Relaxed structures from a DFT study of interstitial H in amorphous In-Ga-Zn oxide (In:Ga:Zn = 1:3:6)

They can include metastable forms and reference structures, such as a clean host or a free molecule. Learned potentials proposed many of the starting structures, and made any amorphous part.

A periodic cell (Ga21HIn7O84Zn42, charge +1), relaxed in r2SCAN:
155
Lattice="12.3624 0 0 0 12.3624 0 0 0 12.3624" pbc="T T T"
Zn 10.47 8.307 0.087
O 4.17 10.725 0.098
Zn 11.277 3.082 0.241
Ga 6.618 3.887 0.464
In 2.87 8.118 0.492
Zn 10.685 12.206 0.713
O 7.398 2.262 0.848
O 8.653 8.444 0.779
Ga 5.557 9.616 0.75
Ga 1.203 0.911 0.948
O 7.449 5.458 0.964
Zn 6.165 0.716 1.117
Zn 8.421 10.406 1.053
O 6.632 11.113 1.059
O 0.109 11.771 1.089
O 2.448 3.591 1.183
Zn 3.474 5.248 1.243
Zn 9.887 5.466 1.287
O 9.919 3.547 1.485
O 12.023 5.483 1.455
O 2.871 0.677 1.624
O 5.16 4.245 1.664
O 11.588 8.712 1.723
O 2.071 9.838 1.717
Ga 3.311 11.256 1.659
O 0.123 2.194 1.757
Ga 0.372 7.149 1.828
O 4.51 8.514 1.781
O 9.284 0.355 1.933
Ga 8.862 2.198 2.009
Ga 0.3 10.192 1.979
O 2.336 6.619 2.058
Zn 3.841 2.446 2.197
Zn 0.861 4.175 2.198
Ga 6.201 5.529 2.623
Zn 8.491 7.894 2.637
O 5.489 1.372 2.885
O 6.718 7.236 3.046
O 9.66 6.32 3.083
O 8.683 9.845 3.209
O 4.314 11.053 3.183
Ga 12.346 2.043 3.64
O 7.273 4.339 3.567
Zn 4.182 9.149 3.603
O 0.375 7.214 3.743
O 8.461 1.992 3.837
O 12.241 10.418 3.803
O 0.263 3.824 4.04
Zn 2.354 6.69 3.979
In 9.016 12.298 3.951
Zn 6.59 2.58 4.065
O 3.557 2.993 4.109
Zn 10.422 9.61 4.1
O 1.244 0.799 4.188
Ga 5.162 12.354 4.156
Ga 8.58 5.363 4.303
O 5.003 5.766 4.267
O 10.919 1.274 4.484
Zn 11.199 6.285 4.477
Zn 0.766 8.928 4.608
Zn 7.349 9.906 4.672
O 6.946 11.881 4.654
O 2.713 8.487 4.78
Ga 6.151 7.174 4.925
O 5.624 9.007 4.912
Ga 2.697 1.576 5.037
Ga 3.988 4.467 5.117
Zn 12.025 12.023 5.067
Zn 9.687 2.605 5.319
O 9.85 4.543 5.321
O 7.963 6.743 5.34
O 10.073 11.154 5.294
O 2.481 5.454 5.388
H 9.486 7.798 5.399
O 10.426 8.084 5.363
O 4.088 0.512 5.571
O 6.599 2.238 5.973
In 0.849 4.364 6.017
O 1.791 2.522 6.352
O 11.877 5.951 6.401
Zn 7.15 0.441 6.474
Ga 2.555 8.594 6.642
O 0.69 9.044 6.634
O 7.772 9.373 6.579
O 5.896 7.245 6.871
O 4.464 4.198 6.962
Zn 9.304 10.491 7.025
O 12.338 12.097 7.014
Zn 10.151 5.164 7.136
In 5.616 9.49 7.116
O 9.709 2.421 7.234
Zn 7.898 7.456 7.184
O 3.532 9.969 7.294
Ga 6.028 3.21 7.388
In 11.355 7.801 7.481
O 5.944 11.586 7.504
Zn 4.49 6.171 7.602
O 8.669 12.264 7.583
Zn 1.087 1.211 7.677
O 2.852 7.172 7.734
Zn 4.42 0.366 7.905
Zn 10.504 0.736 7.907
Ga 0.187 10.486 7.862
O 9.522 6.88 8.004
O 7.395 4.272 8.1
O 10.828 9.784 8.112
Zn 2.882 3.27 8.216
O 1.229 4.392 8.208
O 2.819 1.347 8.491
Zn 1.405 6.255 8.497
Ga 8.886 3.243 8.638
O 5.538 2.042 8.716
O 12.041 1.868 8.844
Zn 7.334 11.477 8.869
O 10.219 4.508 9.043
O 5.382 9.045 9.209
Zn 12.042 3.739 9.312
O 12.32 7.131 9.292
O 1.207 10.211 9.323
In 3.33 10.043 9.428
O 4.977 5.897 9.465
O 8.407 9.973 9.518
Zn 6.875 5.375 9.59
O 10.611 12.079 9.679
O 4.088 11.886 9.82
Zn 9.728 6.31 9.962
O 8.225 2.388 10.118
Zn 7.124 8.736 10.103
Ga 10.134 10.301 10.092
O 3.168 3.466 10.312
O 7.821 6.829 10.326
Ga 6.318 1.985 10.393
O 7.002 0.112 10.52
Zn 12.121 0.869 10.485
Zn 3.226 1.203 10.46
Zn 4.654 7.601 10.5
Zn 0.672 8.6 10.492
Ga 4.361 4.742 10.78
O 2.904 8.513 10.781
In 9.031 0.607 10.902
O 6.088 3.938 11.038
O 11.226 9.183 10.963
O 0.043 4.03 11.27
Zn 5.302 11.823 11.312
O 1.443 1.286 11.488
Zn 1.803 3.318 11.689
Zn 12.213 5.905 11.732
O 5.079 1.43 11.767
O 10.753 1.403 11.833
O 6.082 8.417 11.799
O 3.936 6.097 11.944
O 10.293 6.355 11.852
O 9.473 11.15 11.948
Zn 7.507 7.086 12.284
O 0.881 7.474 12.299

A periodic cell (Ga21HIn7O84Zn42, charge +1), relaxed in HSE06:
155
Lattice="12.3624 0 0 0 12.3624 0 0 0 12.3624" pbc="T T T"
Zn 10.48 8.302 0.087
O 4.173 10.741 0.096
Zn 11.274 3.067 0.236
Ga 6.611 3.89 0.473
In 2.859 8.137 0.494
Ga 5.547 9.623 0.738
Zn 10.671 12.217 0.72
O 8.661 8.435 0.78
O 7.399 2.278 0.871
Ga 1.198 0.904 0.955
O 7.438 5.457 0.969
Zn 8.409 10.389 1.041
O 6.63 11.108 1.046
Zn 6.176 0.721 1.121
O 0.096 11.776 1.1
O 2.446 3.602 1.191
Zn 3.47 5.258 1.238
Zn 9.9 5.463 1.297
O 9.923 3.545 1.48
O 12.033 5.492 1.462
O 2.863 0.675 1.627
O 5.158 4.259 1.669
O 11.612 8.714 1.711
O 2.067 9.856 1.702
Ga 3.316 11.26 1.654
O 0.127 2.191 1.762
Ga 0.385 7.155 1.825
O 4.494 8.537 1.77
O 9.286 0.372 1.953
Ga 8.862 2.211 2.02
Ga 0.302 10.199 1.98
O 2.338 6.638 2.054
Zn 3.836 2.452 2.208
Zn 0.854 4.171 2.205
Ga 6.206 5.523 2.631
Zn 8.476 7.888 2.638
O 5.491 1.376 2.888
O 6.703 7.23 3.046
O 9.659 6.318 3.088
O 8.678 9.827 3.214
O 4.32 11.062 3.174
Ga 12.35 2.041 3.643
O 7.279 4.345 3.578
Zn 4.19 9.165 3.605
O 0.377 7.221 3.738
O 8.47 2.001 3.847
O 12.238 10.414 3.801
O 0.263 3.816 4.048
Zn 2.349 6.705 3.979
In 9.01 12.318 3.953
Zn 6.598 2.58 4.077
O 3.567 2.989 4.123
Zn 10.414 9.622 4.102
Ga 5.161 12.359 4.148
O 1.246 0.805 4.192
Ga 8.582 5.369 4.307
O 5.017 5.758 4.287
O 10.925 1.283 4.487
Zn 11.203 6.297 4.478
Zn 0.767 8.931 4.612
O 6.948 11.891 4.643
Zn 7.345 9.916 4.676
O 2.714 8.496 4.779
Ga 6.154 7.175 4.926
O 5.625 9.004 4.92
Ga 2.698 1.578 5.04
Ga 3.991 4.466 5.123
Zn 12.025 12.027 5.064
Zn 9.702 2.616 5.33
O 9.842 4.553 5.33
O 7.97 6.762 5.324
O 10.061 11.172 5.277
O 2.476 5.438 5.359
H 9.497 7.796 5.391
O 10.431 8.09 5.364
O 4.081 0.504 5.555
O 6.583 2.232 5.983
In 0.857 4.367 6.008
O 1.783 2.524 6.343
O 11.886 5.949 6.397
Zn 7.134 0.431 6.475
Ga 2.558 8.589 6.638
O 0.697 9.039 6.635
O 7.767 9.385 6.583
O 5.908 7.248 6.868
O 4.466 4.197 6.964
Zn 9.311 10.496 7.014
O 12.346 12.084 7.012
Zn 10.161 5.175 7.14
In 5.618 9.48 7.121
O 9.703 2.419 7.245
Zn 7.915 7.471 7.164
O 3.54 9.945 7.306
Ga 6.023 3.205 7.394
In 11.358 7.804 7.478
O 5.938 11.571 7.503
Zn 4.509 6.177 7.608
O 8.666 12.261 7.574
Zn 1.077 1.216 7.666
O 2.854 7.152 7.7
Zn 4.421 0.359 7.915
Zn 10.498 0.734 7.912
Ga 0.194 10.476 7.858
O 9.534 6.888 7.999
O 7.389 4.258 8.113
O 10.836 9.782 8.099
Zn 2.875 3.269 8.217
O 1.221 4.387 8.195
O 2.813 1.346 8.479
Zn 1.407 6.25 8.475
Ga 8.882 3.239 8.644
O 5.539 2.04 8.723
O 12.041 1.86 8.849
Zn 7.343 11.467 8.858
O 10.213 4.505 9.041
O 5.384 9.037 9.206
Zn 12.041 3.733 9.313
O 12.335 7.148 9.261
O 1.218 10.203 9.312
In 3.334 10.03 9.427
O 4.975 5.89 9.471
O 8.407 9.965 9.524
Zn 6.866 5.359 9.607
O 10.593 12.076 9.682
O 4.067 11.878 9.817
Zn 9.723 6.305 9.962
O 8.228 2.378 10.122
Zn 7.122 8.726 10.104
Ga 10.126 10.301 10.091
O 3.166 3.46 10.316
O 7.821 6.818 10.326
Zn 3.199 1.192 10.441
Ga 6.325 1.977 10.394
O 7.011 0.108 10.506
Zn 12.109 0.868 10.489
Zn 4.655 7.594 10.517
Zn 0.66 8.602 10.484
Ga 4.36 4.732 10.78
O 2.923 8.527 10.795
In 9.027 0.596 10.898
O 6.083 3.932 11.05
O 11.215 9.186 10.955
O 0.046 4.025 11.273
Zn 5.298 11.831 11.295
O 1.437 1.281 11.498
Zn 1.806 3.311 11.699
O 5.108 1.421 11.773
O 10.739 1.396 11.826
Zn 12.212 5.895 11.755
O 6.085 8.417 11.803
O 3.926 6.083 11.932
O 10.299 6.352 11.853
O 9.468 11.157 11.954
Zn 7.512 7.082 12.284
O 0.89 7.473 12.291

A periodic cell (Ga21In7O84Zn42), relaxed in r2SCAN:
154
Lattice="12.3624 0 0 0 12.3624 0 0 0 12.3624" pbc="T T T"
Zn 10.515 8.315 0.098
O 4.2 10.738 0.087
Zn 11.312 3.09 0.229
Ga 6.641 3.892 0.439
In 2.879 8.151 0.484
Zn 10.716 12.196 0.71
O 7.428 2.269 0.828
O 8.694 8.45 0.791
Ga 5.58 9.624 0.755
Ga 1.22 0.889 0.927
O 7.464 5.465 0.937
Zn 8.445 10.406 1.043
Zn 6.197 0.723 1.102
O 6.659 11.119 1.066
O 0.128 11.757 1.127
O 2.473 3.605 1.163
Zn 3.501 5.264 1.212
Zn 9.936 5.481 1.28
O 12.06 5.454 1.396
O 9.944 3.558 1.465
O 2.898 0.691 1.597
O 5.18 4.243 1.632
Ga 3.333 11.269 1.647
O 0.152 2.18 1.733
O 11.658 8.686 1.706
O 2.092 9.863 1.698
Ga 0.408 7.118 1.806
O 4.513 8.544 1.781
O 9.303 0.369 1.914
Ga 8.887 2.214 1.997
O 2.381 6.636 2.027
Ga 0.326 10.182 2.056
Zn 3.869 2.46 2.169
Zn 0.884 4.167 2.194
Ga 6.228 5.534 2.592
Zn 8.506 7.904 2.656
O 5.517 1.381 2.867
O 6.717 7.251 3.01
O 9.666 6.332 3.069
O 8.681 9.874 3.21
O 4.329 11.073 3.175
O 7.309 4.319 3.495
Ga 0.026 1.999 3.613
Zn 4.115 9.173 3.607
O 0.406 7.085 3.701
O 8.499 2.001 3.828
O 12.223 10.396 3.841
In 9.036 12.303 3.928
O 0.317 3.768 4.016
Zn 2.367 6.717 3.969
Ga 5.181 0.007 4.143
Zn 6.623 2.584 4.05
O 3.582 2.981 4.089
O 1.286 0.763 4.171
O 5.011 5.75 4.219
Zn 10.32 9.584 4.244
Ga 8.601 5.34 4.274
O 10.957 1.257 4.465
Zn 11.145 6.388 4.535
Zn 7.313 9.923 4.638
O 6.959 11.903 4.641
Zn 0.473 8.762 4.745
O 2.641 8.513 4.754
Ga 6.123 7.171 4.896
O 5.604 9.014 4.881
Ga 2.717 1.571 5.02
Ga 4.006 4.46 5.091
Zn 12.049 11.983 5.062
Zn 9.752 2.61 5.297
O 9.882 4.55 5.303
O 7.867 6.621 5.319
O 10.05 11.206 5.328
O 2.505 5.447 5.361
O 10.83 8.171 5.386
O 4.115 0.52 5.567
O 6.617 2.241 5.956
In 0.866 4.359 5.976
O 1.811 2.52 6.328
O 11.924 5.914 6.444
Zn 7.176 0.445 6.468
O 7.786 9.407 6.536
Ga 2.584 8.642 6.603
O 0.762 9.106 6.734
O 5.89 7.284 6.845
O 4.49 4.204 6.94
Zn 8.029 7.508 7.013
Zn 9.31 10.514 7.047
O 12.342 12.114 7.018
Zn 10.182 5.18 7.123
In 5.641 9.476 7.115
O 9.745 2.425 7.215
O 3.57 9.996 7.293
Ga 6.051 3.216 7.371
In 11.36 7.847 7.441
O 5.968 11.583 7.491
Zn 4.497 6.197 7.573
O 8.675 12.29 7.61
Zn 1.105 1.224 7.66
O 2.862 7.197 7.69
Zn 4.439 0.361 7.876
Zn 10.53 0.738 7.893
Ga 0.213 10.518 7.906
O 9.546 6.891 7.987
O 7.424 4.266 8.085
O 10.84 9.828 8.142
Zn 2.909 3.28 8.193
O 1.272 4.397 8.191
Zn 1.385 6.28 8.404
O 2.845 1.354 8.466
Ga 8.92 3.245 8.62
O 5.566 2.042 8.698
O 12.067 1.88 8.835
Zn 7.336 11.488 8.875
O 10.243 4.516 9.035
O 5.402 9.053 9.216
Zn 12.077 3.757 9.28
O 12.329 7.158 9.261
O 5.005 5.901 9.432
In 3.347 10.055 9.422
O 1.223 10.282 9.386
Zn 6.91 5.415 9.534
O 8.419 9.986 9.51
O 10.632 12.096 9.678
O 4.116 11.901 9.805
Zn 9.762 6.336 9.94
O 8.257 2.388 10.1
Zn 7.148 8.733 10.09
Ga 10.157 10.306 10.07
O 3.204 3.456 10.3
O 7.85 6.841 10.323
Zn 3.25 1.215 10.435
Ga 6.346 1.996 10.378
O 7.024 0.123 10.525
Zn 12.143 0.875 10.472
Zn 4.679 7.602 10.5
Zn 0.685 8.605 10.481
Ga 4.398 4.741 10.749
O 2.936 8.525 10.772
In 9.058 0.615 10.9
O 6.122 3.939 11.01
O 11.238 9.189 10.957
O 0.072 4.024 11.241
Zn 5.32 11.838 11.304
O 1.468 1.28 11.472
Zn 1.83 3.319 11.676
Zn 12.239 5.903 11.692
O 5.106 1.445 11.759
O 10.784 1.402 11.835
O 10.321 6.367 11.835
O 6.115 8.43 11.805
O 3.985 6.097 11.911
O 9.492 11.158 11.942
Zn 7.545 7.101 12.28
O 0.915 7.459 12.259

A periodic cell (Ga21HIn7O84Zn42, charge -1), relaxed in r2SCAN:
155
Lattice="12.3624 0 0 0 12.3624 0 0 0 12.3624" pbc="T T T"
Zn 10.467 8.334 0.098
O 4.209 10.732 0.113
Zn 11.275 3.101 0.199
Ga 6.608 3.865 0.449
In 2.895 8.129 0.513
Ga 5.596 9.608 0.738
O 8.645 8.435 0.79
Zn 10.708 12.252 0.771
Ga 1.225 0.894 0.903
O 7.432 2.272 0.872
O 7.336 5.474 0.967
Zn 6.236 0.696 1.129
O 2.445 3.584 1.105
Zn 8.479 10.411 1.134
O 6.672 11.095 1.089
O 0.131 11.758 1.127
Zn 3.459 5.24 1.214
O 9.917 3.606 1.42
Zn 9.959 5.529 1.371
O 12.025 5.5 1.415
O 2.903 0.7 1.577
O 5.123 4.167 1.622
O 0.124 2.154 1.694
O 11.631 8.701 1.704
O 2.106 9.859 1.731
Ga 3.342 11.281 1.656
Ga 0.388 7.141 1.838
O 4.547 8.512 1.78
O 9.315 0.438 1.989
Ga 0.324 10.178 2.028
Ga 8.89 2.282 2.055
Zn 0.87 4.174 2.111
O 2.333 6.606 2.071
Zn 3.897 2.46 2.157
Ga 6.138 5.499 2.604
Zn 8.443 7.914 2.651
O 5.562 1.364 2.883
O 6.708 7.183 3.112
O 9.551 6.354 3.157
O 8.769 9.835 3.184
O 4.338 11.087 3.176
Ga 0.093 2.004 3.581
O 7.225 4.338 3.557
Zn 4.154 9.188 3.595
O 0.331 7.178 3.763
O 12.263 10.362 3.846
O 8.607 2.143 3.909
O 0.407 3.768 3.923
In 9.142 0.092 4.032
Zn 2.301 6.6 4.012
Zn 6.673 2.564 4.092
O 3.599 2.941 4.072
O 4.824 5.734 4.103
O 1.329 0.749 4.16
Ga 5.246 12.352 4.152
Zn 10.413 9.544 4.255
Ga 8.423 5.434 4.391
O 11.029 1.265 4.465
Zn 11.092 6.428 4.622
Zn 7.413 9.991 4.582
O 7.048 11.959 4.643
O 2.723 8.426 4.735
Zn 0.763 8.862 4.707
O 5.714 9.134 4.787
Ga 5.892 7.197 4.886
Ga 2.782 1.52 5.018
Ga 3.917 4.433 5.094
Zn 12.119 11.991 5.055
O 10.117 11.191 5.316
Zn 10.053 2.777 5.405
O 9.823 4.746 5.353
O 2.399 5.377 5.455
O 10.376 8.096 5.534
O 4.152 0.442 5.568
O 7.482 6.474 5.6
O 6.54 2.19 5.971
In 0.74 4.206 6.02
O 1.984 2.479 6.363
H 11.627 3.203 6.381
Zn 7.218 0.46 6.513
O 12.006 6.009 6.525
O 4.888 7.462 6.473
O 7.788 9.428 6.505
Zn 8.614 7.688 6.564
Ga 2.824 8.391 6.613
O 0.825 8.999 6.682
O 4.476 4.182 6.931
In 5.639 9.483 7.033
Zn 9.377 10.487 7.025
O 0.09 12.055 6.984
O 9.485 2.301 7.213
Zn 10.278 5.199 7.195
O 3.539 9.949 7.265
Ga 6.027 3.196 7.375
In 11.467 7.838 7.498
O 5.98 11.565 7.49
Zn 1.109 1.226 7.633
Zn 4.301 6.086 7.646
O 8.687 12.193 7.626
Ga 0.337 10.456 7.829
Zn 4.437 0.324 7.886
Zn 10.47 0.745 7.933
O 9.626 6.916 8.026
O 2.701 7.161 7.958
O 7.378 4.239 8.113
O 10.923 9.821 8.132
Zn 2.915 3.205 8.195
O 1.256 4.279 8.264
O 2.829 1.273 8.52
Zn 1.23 6.14 8.468
Ga 8.866 3.225 8.639
O 5.55 2.012 8.705
O 12.022 1.802 8.809
Zn 7.34 11.407 8.878
O 10.22 4.46 9.045
O 5.46 8.96 9.12
Zn 12.041 3.673 9.291
O 5.023 5.887 9.433
In 3.366 9.982 9.374
O 1.245 10.201 9.371
Zn 6.927 5.41 9.535
O 12.25 7.05 9.451
O 8.465 9.942 9.528
O 10.608 12.071 9.702
O 4.138 11.82 9.811
Zn 9.803 6.359 9.95
Zn 7.181 8.665 10.031
Ga 10.212 10.27 10.02
O 8.242 2.352 10.137
O 3.229 3.432 10.295
O 7.87 6.805 10.346
Ga 6.343 1.964 10.377
O 7.023 0.072 10.513
Zn 12.131 0.828 10.469
Zn 3.261 1.143 10.452
Zn 4.689 7.587 10.492
Zn 0.708 8.585 10.515
Ga 4.407 4.724 10.757
O 2.983 8.531 10.816
In 9.042 0.566 10.939
O 6.119 3.913 11.016
O 11.27 9.219 11
O 0.051 4.037 11.244
Zn 5.335 11.802 11.312
O 1.462 1.254 11.444
Zn 1.814 3.311 11.614
Zn 12.214 5.954 11.638
O 5.121 1.407 11.764
O 10.781 1.4 11.823
O 6.109 8.43 11.765
O 3.985 6.075 11.926
O 10.296 6.383 11.873
O 9.501 11.166 12.035
Zn 7.522 7.078 12.28
O 0.934 7.473 12.298

A periodic cell (Ga21HIn7O84Zn42, charge -1), relaxed in HSE06:
155
Lattice="12.3624 0 0 0 12.3624 0 0 0 12.3624" pbc="T T T"
Zn 10.483 8.326 0.09
O 4.211 10.747 0.11
Zn 11.272 3.086 0.195
Ga 6.6 3.857 0.451
In 2.879 8.156 0.517
Ga 5.585 9.614 0.726
O 8.658 8.414 0.777
Zn 10.685 12.269 0.784
Ga 1.22 0.879 0.909
O 7.465 2.306 0.914
O 7.331 5.463 0.961
Zn 6.284 0.708 1.147
O 2.444 3.593 1.117
Zn 8.461 10.378 1.13
O 6.669 11.081 1.097
O 0.111 11.761 1.125
Zn 3.457 5.252 1.211
Zn 9.987 5.528 1.36
O 12.052 5.508 1.412
O 9.958 3.611 1.453
O 2.897 0.693 1.57
O 5.123 4.178 1.626
O 0.132 2.144 1.699
O 11.653 8.696 1.694
O 2.094 9.878 1.716
Ga 3.349 11.28 1.655
Ga 0.408 7.144 1.838
O 4.52 8.543 1.77
O 9.327 0.47 2.025
Ga 0.317 10.185 2.016
Ga 8.906 2.312 2.089
Zn 0.863 4.163 2.123
O 2.344 6.631 2.075
Zn 3.904 2.461 2.155
Ga 6.156 5.482 2.611
Zn 8.428 7.894 2.64
O 5.575 1.365 2.895
O 9.573 6.357 3.135
O 6.688 7.178 3.089
O 8.752 9.801 3.187
O 4.33 11.093 3.18
O 7.261 4.327 3.542
Ga 0.093 1.994 3.583
Zn 4.17 9.192 3.607
O 0.343 7.181 3.759
O 12.252 10.363 3.832
O 8.62 2.154 3.94
O 0.395 3.753 3.929
In 9.137 0.115 4.045
Zn 2.313 6.624 4.025
Zn 6.683 2.565 4.111
O 3.606 2.929 4.074
O 4.864 5.707 4.134
Ga 5.246 12.355 4.146
O 1.328 0.742 4.153
Zn 10.395 9.552 4.244
Ga 8.479 5.407 4.357
O 11.037 1.275 4.484
Zn 11.107 6.442 4.626
Zn 7.4 9.993 4.591
O 7.049 11.962 4.636
Zn 0.752 8.868 4.684
O 2.724 8.441 4.769
O 5.713 9.111 4.791
Ga 5.947 7.173 4.892
Ga 2.779 1.517 5.008
Zn 12.111 11.988 5.048
Ga 3.924 4.418 5.093
O 9.883 4.754 5.335
O 10.102 11.199 5.295
Zn 10.057 2.781 5.422
O 2.401 5.353 5.421
O 7.566 6.468 5.538
O 10.409 8.11 5.537
O 4.146 0.44 5.555
O 6.528 2.183 5.987
In 0.742 4.212 6.005
O 1.959 2.483 6.327
Zn 7.185 0.435 6.514
H 11.633 3.255 6.464
O 12.05 6.036 6.548
O 5.099 7.414 6.536
O 7.792 9.417 6.508
Zn 8.628 7.682 6.553
Ga 2.698 8.485 6.643
O 0.798 9.048 6.673
O 4.465 4.163 6.934
In 5.638 9.434 7.046
Zn 9.368 10.495 7.007
O 0.064 12.06 6.98
O 9.49 2.314 7.229
Zn 10.323 5.197 7.194
O 3.551 9.95 7.294
Ga 6.018 3.185 7.391
In 11.452 7.856 7.505
O 5.965 11.527 7.487
Zn 1.069 1.254 7.596
Zn 4.314 6.102 7.623
O 8.675 12.194 7.615
Ga 0.312 10.484 7.85
Zn 4.431 0.306 7.862
Zn 10.452 0.749 7.942
O 2.706 7.162 7.875
O 9.638 6.907 8.016
O 7.366 4.226 8.128
O 10.912 9.832 8.133
Zn 2.917 3.203 8.162
O 1.27 4.279 8.264
O 2.81 1.265 8.444
Zn 1.223 6.149 8.389
O 5.543 2.004 8.72
Ga 8.861 3.23 8.651
O 12.017 1.797 8.822
Zn 7.338 11.392 8.868
O 10.219 4.457 9.047
O 5.437 8.977 9.149
Zn 12.052 3.675 9.287
O 4.984 5.864 9.432
O 12.284 7.095 9.396
In 3.385 9.995 9.399
O 1.262 10.21 9.356
Zn 6.887 5.4 9.543
O 8.455 9.93 9.543
O 10.576 12.068 9.708
O 4.099 11.854 9.824
Zn 9.777 6.338 9.943
Zn 7.163 8.659 10.046
Ga 10.195 10.267 10.015
O 8.243 2.341 10.14
O 3.228 3.374 10.307
O 7.855 6.792 10.338
Zn 3.138 1.126 10.366
Ga 6.35 1.957 10.385
O 7.021 0.061 10.491
Zn 12.093 0.83 10.48
Zn 4.67 7.564 10.506
Zn 0.703 8.592 10.503
Ga 4.389 4.689 10.749
O 2.987 8.549 10.828
In 9.02 0.55 10.944
O 6.11 3.914 11.02
O 11.267 9.238 10.996
O 0.057 4.03 11.247
Zn 5.307 11.856 11.318
O 1.434 1.245 11.45
Zn 1.815 3.305 11.635
Zn 12.228 5.942 11.662
O 5.231 1.421 11.843
O 10.749 1.398 11.823
O 6.098 8.415 11.778
O 3.951 6.043 11.9
O 10.314 6.378 11.856
O 9.483 11.18 12.057
Zn 7.517 7.066 12.278
O 0.943 7.475 12.293

A periodic cell (Ga21HIn7O84Zn42, charge +1), relaxed in r2SCAN:
155
Lattice="12.3624 0 0 0 12.3624 0 0 0 12.3624" pbc="T T T"
Zn 10.518 8.326 0.099
O 4.182 10.734 0.087
Zn 11.308 3.099 0.241
Ga 6.595 3.901 0.474
In 2.869 8.155 0.486
Ga 5.566 9.621 0.747
Zn 10.699 12.21 0.694
O 7.403 2.283 0.823
O 8.686 8.483 0.768
Ga 1.21 0.878 0.935
O 7.399 5.493 0.941
Zn 8.429 10.441 1.022
O 6.634 11.133 1.043
Zn 6.176 0.733 1.107
O 0.105 11.757 1.124
O 2.467 3.606 1.175
Zn 3.484 5.273 1.251
Zn 9.958 5.501 1.292
O 12.061 5.464 1.414
O 9.925 3.582 1.451
O 2.886 0.685 1.614
O 0.146 2.18 1.738
O 5.157 4.254 1.679
O 11.644 8.693 1.717
O 2.09 9.864 1.716
Ga 3.334 11.266 1.656
Ga 0.398 7.134 1.818
O 4.518 8.541 1.797
O 9.293 0.394 1.905
Ga 8.873 2.235 1.982
O 2.359 6.657 2.039
Ga 0.319 10.188 2.057
Zn 3.846 2.465 2.184
Zn 0.881 4.172 2.202
Ga 6.225 5.567 2.6
Zn 8.527 7.941 2.625
O 5.503 1.407 2.869
O 9.653 6.368 3.062
O 6.76 7.271 3.068
O 8.666 9.916 3.169
O 4.35 11.068 3.182
O 7.308 4.362 3.521
Ga 0.028 2.006 3.617
Zn 4.089 9.172 3.621
O 0.386 7.101 3.718
O 8.497 2.041 3.819
O 12.212 10.405 3.84
In 9.052 12.351 3.925
Zn 6.62 2.616 4.044
O 0.321 3.775 4.025
Zn 2.343 6.734 3.982
Ga 5.162 0.039 4.14
O 3.575 2.986 4.105
O 1.283 0.77 4.187
O 5.011 5.775 4.223
Zn 10.309 9.612 4.211
Ga 8.604 5.394 4.277
O 10.951 1.287 4.477
Zn 11.142 6.388 4.548
Zn 7.202 9.995 4.465
O 6.949 11.948 4.621
O 2.631 8.523 4.769
Zn 0.445 8.775 4.753
Ga 6.132 7.168 4.916
O 5.6 9.002 4.934
Ga 2.713 1.58 5.04
Ga 4.007 4.477 5.086
Zn 12.056 11.995 5.065
Zn 9.759 2.668 5.269
O 9.929 4.617 5.284
O 10.06 11.231 5.302
O 2.511 5.465 5.368
O 7.872 6.628 5.41
O 10.756 8.177 5.367
O 4.117 0.53 5.586
O 6.633 2.294 5.961
In 0.885 4.358 5.976
H 8.243 8.56 6.207
O 1.812 2.518 6.353
O 7.873 9.444 6.38
Zn 7.151 0.481 6.457
O 11.982 5.955 6.486
Ga 2.535 8.647 6.618
O 0.712 9.103 6.726
O 4.469 4.219 6.939
O 5.857 7.176 6.888
Zn 9.361 10.616 7.038
O 12.33 12.111 7.023
Zn 10.315 5.124 7.149
In 5.638 9.418 7.128
O 9.717 2.507 7.199
Zn 7.673 6.458 7.329
O 3.571 9.969 7.302
Ga 6.029 3.257 7.368
In 11.207 7.88 7.423
O 5.993 11.53 7.451
Zn 4.363 6.179 7.624
O 8.66 12.343 7.593
Zn 1.11 1.197 7.669
O 2.764 7.204 7.719
Zn 4.436 0.32 7.844
Zn 10.519 0.807 7.895
Ga 0.192 10.51 7.906
O 9.456 6.79 7.968
O 7.394 4.422 8.072
O 10.805 9.854 8.145
Zn 2.876 3.262 8.207
O 1.254 4.401 8.194
Zn 1.214 6.304 8.331
O 2.853 1.328 8.468
Ga 8.902 3.311 8.619
O 5.583 2.06 8.674
O 12.065 1.875 8.829
Zn 7.327 11.511 8.87
O 10.269 4.502 9.069
O 12.178 7.178 9.249
O 5.421 9.019 9.197
Zn 12.101 3.738 9.313
In 3.333 10.039 9.428
O 1.209 10.254 9.38
O 4.971 5.885 9.458
O 8.396 10 9.482
O 10.591 12.133 9.666
Zn 6.848 5.329 9.78
O 4.147 11.874 9.782
Zn 9.814 6.345 9.941
O 8.202 2.459 10.077
Zn 7.164 8.714 10.075
Ga 10.111 10.352 10.1
O 3.168 3.435 10.302
O 7.863 6.817 10.325
Zn 3.238 1.173 10.434
Ga 6.303 1.995 10.376
O 7.021 0.155 10.512
Zn 12.129 0.869 10.472
Zn 4.68 7.6 10.513
Zn 0.626 8.602 10.47
Ga 4.304 4.752 10.77
O 2.949 8.518 10.779
In 9.039 0.684 10.889
O 6.054 3.937 11.045
O 11.212 9.245 10.973
O 0.076 4.026 11.262
Zn 5.324 11.826 11.309
O 1.456 1.257 11.475
O 5.074 1.433 11.749
Zn 1.819 3.288 11.7
Zn 12.243 5.9 11.717
O 10.77 1.426 11.827
O 6.112 8.433 11.793
O 3.953 6.104 11.945
O 10.323 6.382 11.852
O 9.455 11.205 11.918
Zn 7.556 7.121 12.281
O 0.895 7.478 12.252
